Relaxed surfaces of Ce7Y2Pt2Pa2O24 (Cm)

Miller indices refer to the conventional cell with roughly a = 19.8 Å, b = 5.4 Å, c = 10.9 Å, beta = 123.3°. A slab's termination, or an adsorbate's site, needn't be the most stable one. Unless it was free, the lattice is the bulk crystal's, which may come from another functional.

A (112) slab (21 Ce, 72 O, 6 Pa, 6 Pt and 6 Y atoms), relaxed in r2SCAN with the first 37 atoms held:
111
Lattice="10.2442 0 0 2.8809 15.1284 0 0 0 23.5758" pbc="T T F"
O 5.833 0.757 6.562
O 9.66 2.217 6.626
O 2.831 3.36 6.622
O 6.732 4.55 6.647
O 7.445 8.397 6.637
O 10.711 9.579 6.571
O 4.62 10.786 6.602
Pt 11.28 11.549 6.566
O 7.984 12.062 6.616
O 11.595 13.52 6.557
O 10.283 5.73 6.673
O 3.792 6.996 6.685
O 5.234 14.695 6.655
Ce 9.478 13.908 7.3
Ce 3.686 1.182 7.373
Ce 7.393 2.541 7.357
Pa 0.777 3.713 7.434
Ce 4.395 5.005 7.407
Ce 8.172 6.181 7.445
Ce 5.201 8.69 7.432
Pa 8.736 9.976 7.423
Ce 5.94 12.583 7.381
Y 1.495 7.481 7.475
Y 2.961 15.069 7.473
O 8.126 0.445 8.073
O 5.116 2.91 8.131
Pt 3.368 11.047 8.148
O 10.167 11.685 8.144
O 1.519 1.674 8.193
O 8.886 4.147 8.233
O 2.202 5.391 8.199
O 5.98 6.649 8.21
O 9.545 7.933 8.245
O 3.01 9.08 8.189
O 6.732 10.391 8.244
O 3.789 13 8.201
O 7.329 14.225 8.238
Pt 7.04 0.602 9.727
O 3.718 1.151 9.734
O 7.345 2.571 9.68
O 0.808 3.725 9.723
O 4.42 5.002 9.702
O 1.45 7.499 9.75
O 8.872 9.981 9.714
O 9.493 13.766 9.701
O 3.066 15.032 9.732
O 8.176 6.282 9.762
O 5.226 8.72 9.759
O 2.263 11.265 9.813
O 6.001 12.563 9.774
Ce 1.558 1.632 10.512
Ce 5.159 2.923 10.474
Ce 2.238 5.406 10.536
Ce 5.941 6.667 10.52
Pa 9.591 7.91 10.548
Y 10.35 11.713 10.515
Pa 7.355 14.2 10.536
Y 8.853 4.126 10.58
Ce 2.988 9.162 10.552
Ce 6.672 10.421 10.553
Ce 3.777 12.912 10.581
O 5.857 0.775 11.338
O 2.982 3.288 11.338
O 6.67 4.581 11.291
O 10.292 5.89 11.338
O 3.675 7.102 11.332
O 7.465 8.326 11.316
O 11.005 9.55 11.298
O 8.123 12.166 11.316
O 5.291 14.596 11.337
Pt 9.27 0.107 11.354
O 9.653 2.073 11.412
O 4.529 10.827 11.36
O 11.844 13.267 11.405
O 2.221 5.356 12.845
O 9.613 7.972 12.824
O 2.975 9.225 12.849
O 6.753 10.472 12.84
O 10.292 11.682 12.832
O 7.434 14.189 12.798
O 1.643 1.589 12.862
O 5.124 2.826 12.891
O 5.887 6.752 12.904
O 3.836 12.9 12.941
O 8.18 0.234 13.013
O 9.075 4.097 12.979
Pt 5.548 4.783 12.955
Y 6.011 0.77 13.605
Ce 3.701 7.153 13.642
Y 7.435 8.345 13.604
Ce 11.025 9.648 13.625
Pa 8.181 12.111 13.633
Pa 2.982 3.223 13.66
Ce 10.401 5.915 13.684
Ce 4.541 10.819 13.66
Ce 11.815 13.281 13.731
Ce 5.248 14.622 13.686
Ce 9.712 1.907 13.782
O 3.707 1.201 14.412
O 1.571 7.542 14.409
O 5.151 8.864 14.385
O 8.878 10.146 14.419
O 2.211 11.294 14.442
O 6.135 12.522 14.434
O 9.49 13.625 14.444
O 7.601 2.325 14.497
O 1.125 3.56 14.542
Pt 7.892 4.317 14.489
O 4.255 4.954 14.495
O 8.354 6.29 14.482
O 3.12 15.014 14.502

A (112) slab with H2O added as an adsorbate (21 Ce, 2 H, 73 O, 6 Pa, 6 Pt and 6 Y atoms), relaxed in r2SCAN with the first 37 atoms held:
114
Lattice="10.2442 0 0 2.8809 15.1284 0 0 0 23.5758" pbc="T T F"
O 5.833 0.757 6.562
O 9.66 2.217 6.626
O 2.831 3.36 6.622
O 6.732 4.55 6.647
O 7.445 8.397 6.637
O 10.711 9.579 6.571
O 4.62 10.786 6.602
Pt 11.28 11.549 6.566
O 7.984 12.062 6.616
O 11.595 13.52 6.557
O 10.283 5.73 6.673
O 3.792 6.996 6.685
O 5.234 14.695 6.655
Ce 9.478 13.908 7.3
Ce 3.686 1.182 7.373
Ce 7.393 2.541 7.357
Pa 0.777 3.713 7.434
Ce 4.395 5.005 7.407
Ce 8.172 6.181 7.445
Ce 5.201 8.69 7.432
Pa 8.736 9.976 7.423
Ce 5.94 12.583 7.381
Y 1.495 7.481 7.475
Y 2.961 15.069 7.473
O 8.126 0.445 8.073
O 5.116 2.91 8.131
Pt 3.368 11.047 8.148
O 10.167 11.685 8.144
O 1.519 1.674 8.193
O 8.886 4.147 8.233
O 2.202 5.391 8.199
O 5.98 6.649 8.21
O 9.545 7.933 8.245
O 3.01 9.08 8.189
O 6.732 10.391 8.244
O 3.789 13 8.201
O 7.329 14.225 8.238
Pt 7.04 0.599 9.726
O 3.715 1.149 9.732
O 7.347 2.568 9.683
O 0.81 3.725 9.728
O 4.412 5.004 9.697
O 1.452 7.502 9.748
O 8.872 9.983 9.716
O 9.491 13.763 9.702
O 3.063 15.028 9.731
O 8.184 6.284 9.771
O 5.223 8.721 9.759
O 2.26 11.267 9.812
O 6 12.562 9.773
Ce 1.554 1.63 10.509
Ce 5.158 2.919 10.467
Ce 2.245 5.404 10.541
Ce 5.941 6.669 10.516
Pa 9.593 7.91 10.548
Ce 2.984 9.165 10.548
Y 10.347 11.713 10.516
Pa 7.352 14.199 10.536
Y 8.865 4.124 10.607
Ce 6.671 10.419 10.554
Ce 3.774 12.912 10.577
O 5.855 0.767 11.336
O 2.98 3.284 11.338
O 6.66 4.583 11.267
O 10.315 5.892 11.343
O 3.668 7.107 11.335
O 7.462 8.328 11.315
O 11.006 9.553 11.298
O 8.12 12.166 11.321
O 5.286 14.593 11.335
Pt 9.268 0.104 11.353
O 9.648 2.066 11.409
O 4.528 10.829 11.361
O 11.84 13.263 11.409
O 9.61 7.975 12.819
O 2.977 9.23 12.847
O 6.748 10.472 12.844
O 10.288 11.682 12.835
O 7.422 14.19 12.801
O 1.641 1.584 12.856
O 5.132 2.82 12.881
Pt 5.552 4.779 12.929
O 2.261 5.342 12.885
O 5.884 6.751 12.9
O 3.833 12.901 12.939
O 8.179 0.243 13.011
O 9.103 4.097 12.996
Y 6.016 0.761 13.599
Ce 3.7 7.172 13.636
Y 7.439 8.336 13.606
Ce 11.021 9.645 13.624
Pa 8.177 12.11 13.634
Pa 2.983 3.203 13.652
Ce 10.385 5.894 13.687
Ce 4.538 10.822 13.658
Ce 11.814 13.283 13.731
Ce 5.231 14.618 13.683
Ce 9.698 1.935 13.779
O 3.708 1.224 14.421
O 1.577 7.547 14.401
O 5.14 8.854 14.384
O 8.874 10.146 14.422
O 2.213 11.295 14.441
O 6.126 12.52 14.436
O 9.484 13.627 14.443
O 7.593 2.311 14.537
Pt 7.873 4.323 14.529
O 8.356 6.304 14.476
O 3.123 15.009 14.499
O 1.142 3.536 14.559
O 4.367 4.92 14.578
H 5.558 4.689 15.55
O 6.453 4.53 16.044
H 6.39 3.651 16.438

A (112) slab with H2O added as an adsorbate (21 Ce, 2 H, 73 O, 6 Pa, 6 Pt and 6 Y atoms), relaxed in r2SCAN with the first 37 atoms held:
114
Lattice="10.2442 0 0 2.8809 15.1284 0 0 0 23.5758" pbc="T T F"
O 7.604 2.318 6.578
O 1.121 3.581 6.557
Pt 7.896 4.31 6.595
O 4.293 4.942 6.604
O 8.363 6.28 6.603
O 6.121 12.505 6.638
O 9.501 13.623 6.633
O 3.116 15.023 6.574
O 3.713 1.216 6.658
O 1.574 7.544 6.673
O 5.137 8.838 6.706
O 8.882 10.133 6.657
O 2.219 11.287 6.654
Ce 9.716 1.916 7.308
Pa 2.994 3.227 7.422
Ce 10.416 5.9 7.407
Ce 3.708 7.138 7.45
Ce 11.03 9.638 7.448
Ce 4.537 10.817 7.427
Pa 8.175 12.107 7.426
Ce 11.806 13.287 7.368
Ce 5.241 14.63 7.379
Y 6.013 0.769 7.468
Y 7.445 8.33 7.476
O 8.179 0.253 8.081
O 9.062 4.099 8.12
O 3.823 12.917 8.142
O 1.647 1.587 8.199
O 5.141 2.816 8.206
Pt 5.57 4.773 8.161
O 2.245 5.37 8.226
O 5.903 6.744 8.206
O 2.971 9.206 8.243
O 6.745 10.455 8.216
O 10.29 11.683 8.24
O 7.423 14.184 8.248
O 9.617 7.953 8.26
Pt 9.276 0.097 9.732
O 5.845 0.753 9.729
O 9.66 2.062 9.67
O 2.984 3.285 9.724
O 10.309 5.882 9.738
O 4.524 10.823 9.728
O 8.112 12.163 9.747
O 11.84 13.256 9.691
O 5.296 14.595 9.736
O 6.695 4.592 9.819
O 3.692 7.096 9.759
O 7.473 8.334 9.776
O 11.005 9.551 9.797
Ce 1.563 1.62 10.549
Y 8.868 4.123 10.494
Ce 2.253 5.401 10.528
Ce 6.677 10.416 10.522
Ce 3.774 12.898 10.516
Pa 7.35 14.194 10.535
Ce 5.168 2.917 10.601
Ce 5.948 6.669 10.565
Pa 9.617 7.921 10.551
Ce 2.982 9.152 10.557
Y 10.346 11.711 10.579
Pt 7.037 0.602 11.334
O 3.72 1.157 11.337
O 0.808 3.722 11.331
O 8.227 6.315 11.342
O 1.47 7.472 11.309
O 5.206 8.707 11.342
O 2.258 11.252 11.313
O 5.991 12.561 11.306
O 3.077 15.005 11.348
O 7.343 2.565 11.383
O 4.438 4.992 11.372
O 8.872 9.998 11.369
O 9.49 13.765 11.369
O 1.509 1.676 12.84
O 8.873 4.133 12.821
O 6.704 10.386 12.82
O 7.333 14.232 12.832
O 5.13 2.912 12.945
O 2.233 5.338 12.86
O 6.018 6.616 12.862
O 9.622 7.98 12.895
O 3.78 12.974 12.911
O 8.127 0.474 12.981
O 2.964 9.058 12.962
Pt 3.351 11.021 12.998
O 10.162 11.709 12.984
Pa 0.778 3.688 13.608
Ce 8.187 6.188 13.626
Y 1.561 7.325 13.647
Y 2.963 15.073 13.611
Ce 3.67 1.19 13.696
Ce 7.41 2.554 13.722
Ce 4.446 4.972 13.669
Ce 5.208 8.668 13.654
Pa 8.702 10.012 13.681
Ce 5.918 12.575 13.71
Ce 9.472 13.968 13.77
O 9.669 2.206 14.441
O 2.838 3.301 14.444
O 6.751 4.544 14.448
O 10.296 5.657 14.367
O 3.858 6.927 14.404
O 7.421 8.389 14.437
O 5.223 14.718 14.414
O 5.843 0.762 14.517
O 4.633 10.745 14.521
O 7.927 12.06 14.469
Pt 11.208 11.738 14.625
O 11.645 13.655 14.576
O 10.484 9.843 14.833
H 11.327 8.858 15.777
O 1.562 7.993 15.942
H 2.435 8.18 16.299

A (112) slab with NH3 added as an adsorbate (21 Ce, 3 H, 1 N, 72 O, 6 Pa, 6 Pt and 6 Y atoms), relaxed in r2SCAN with the first 37 atoms held:
115
Lattice="10.2442 0 0 2.8809 15.1284 0 0 0 23.5758" pbc="T T F"
O 5.833 0.757 6.562
O 9.66 2.217 6.626
O 2.831 3.36 6.622
O 6.732 4.55 6.647
O 7.445 8.397 6.637
O 10.711 9.579 6.571
O 4.62 10.786 6.602
Pt 11.28 11.549 6.566
O 7.984 12.062 6.616
O 11.595 13.52 6.557
O 10.283 5.73 6.673
O 3.792 6.996 6.685
O 5.234 14.695 6.655
Ce 9.478 13.908 7.3
Ce 3.686 1.182 7.373
Ce 7.393 2.541 7.357
Pa 0.777 3.713 7.434
Ce 4.395 5.005 7.407
Ce 8.172 6.181 7.445
Ce 5.201 8.69 7.432
Pa 8.736 9.976 7.423
Ce 5.94 12.583 7.381
Y 1.495 7.481 7.475
Y 2.961 15.069 7.473
O 8.126 0.445 8.073
O 5.116 2.91 8.131
Pt 3.368 11.047 8.148
O 10.167 11.685 8.144
O 1.519 1.674 8.193
O 8.886 4.147 8.233
O 2.202 5.391 8.199
O 5.98 6.649 8.21
O 9.545 7.933 8.245
O 3.01 9.08 8.189
O 6.732 10.391 8.244
O 3.789 13 8.201
O 7.329 14.225 8.238
Pt 7.039 0.601 9.726
O 3.717 1.149 9.733
O 7.345 2.571 9.684
O 0.811 3.725 9.727
O 4.418 5.004 9.698
O 1.454 7.505 9.746
O 8.872 9.983 9.715
O 9.492 13.764 9.702
O 3.066 15.026 9.73
O 8.177 6.285 9.767
O 5.224 8.721 9.758
O 2.261 11.265 9.812
O 6.001 12.562 9.774
Ce 1.557 1.631 10.508
Ce 5.159 2.923 10.472
Ce 2.241 5.405 10.535
Ce 5.941 6.667 10.518
Pa 9.591 7.91 10.545
Ce 2.986 9.164 10.547
Y 10.346 11.713 10.517
Pa 7.353 14.2 10.537
Y 8.862 4.124 10.611
Ce 6.67 10.42 10.553
Ce 3.776 12.911 10.578
O 5.855 0.771 11.336
O 2.985 3.285 11.335
O 6.664 4.584 11.288
O 10.306 5.9 11.329
O 3.671 7.106 11.332
O 7.46 8.329 11.313
O 11.003 9.551 11.302
O 8.12 12.166 11.321
O 5.289 14.594 11.336
Pt 9.269 0.099 11.351
O 9.648 2.061 11.4
O 4.529 10.827 11.361
O 11.842 13.259 11.409
O 9.602 7.968 12.819
O 2.976 9.227 12.847
O 6.749 10.469 12.845
O 10.287 11.681 12.836
O 7.429 14.192 12.802
O 1.641 1.592 12.855
O 5.133 2.824 12.891
Pt 5.548 4.783 12.947
O 2.235 5.348 12.856
O 5.887 6.753 12.907
O 3.836 12.898 12.94
O 8.178 0.239 13.008
O 9.102 4.103 12.979
Y 6.017 0.763 13.6
Ce 3.69 7.16 13.629
Y 7.439 8.343 13.601
Ce 11.021 9.644 13.623
Pa 8.178 12.112 13.635
Pa 2.984 3.215 13.652
Ce 10.381 5.891 13.673
Ce 4.539 10.818 13.66
Ce 11.819 13.285 13.73
Ce 5.232 14.624 13.685
Ce 9.698 1.943 13.764
O 3.704 1.216 14.424
O 1.573 7.544 14.401
O 5.141 8.857 14.4
O 8.876 10.143 14.426
O 2.213 11.293 14.444
O 6.134 12.519 14.44
O 9.486 13.627 14.449
O 7.616 2.307 14.539
O 4.296 4.942 14.545
O 8.368 6.314 14.538
O 3.126 15.007 14.496
O 1.141 3.55 14.558
Pt 7.903 4.324 14.571
H 5.686 4.716 15.775
N 6.634 4.553 16.161
H 6.622 3.718 16.737
H 6.905 5.347 16.731
